Relaxed crystal structures

Mn3Co8Si5 (Pm-3m), relaxed in r2SCAN:
{"group": "Pm-3m", "cell": {"a": 5.571}, "sites": [["Mn", "3c", 0, 0.5, 0.5], ["Co", "8g", 0.2446, 0.2446, 0.2446], ["Si", "1a", 0, 0, 0], ["Si", "1b", 0.5, 0.5, 0.5], ["Si", "3d", 0.5, 0, 0]]}

Mn4Co5Ga (P4/mmm), relaxed in r2SCAN:
{"group": "P4/mmm", "cell": {"a": 2.862, "c": 14.148}, "sites": [["Mn", "2g", 0, 0, 0.0998], ["Mn", "2g", 0, 0, 0.2993], ["Co", "1c", 0.5, 0.5, 0], ["Co", "2h", 0.5, 0.5, 0.1993], ["Co", "2h", 0.5, 0.5, 0.4002], ["Ga", "1b", 0, 0, 0.5]]}

Mn4Co5Ga (C2/m), relaxed in r2SCAN:
{"group": "C2/m", "cell": {"a": 12.064, "b": 4.005, "c": 4.92, "beta": 105.93}, "sites": [["Ga", "2a", 0, 0, 0], ["Mn", "4i", 0.1989, 0, 0.8005], ["Mn", "4i", 0.401, 0, 0.6065], ["Co", "2c", 0, 0, 0.5], ["Co", "4i", 0.2024, 0, 0.3036], ["Co", "4i", 0.3972, 0, 0.1041]]}
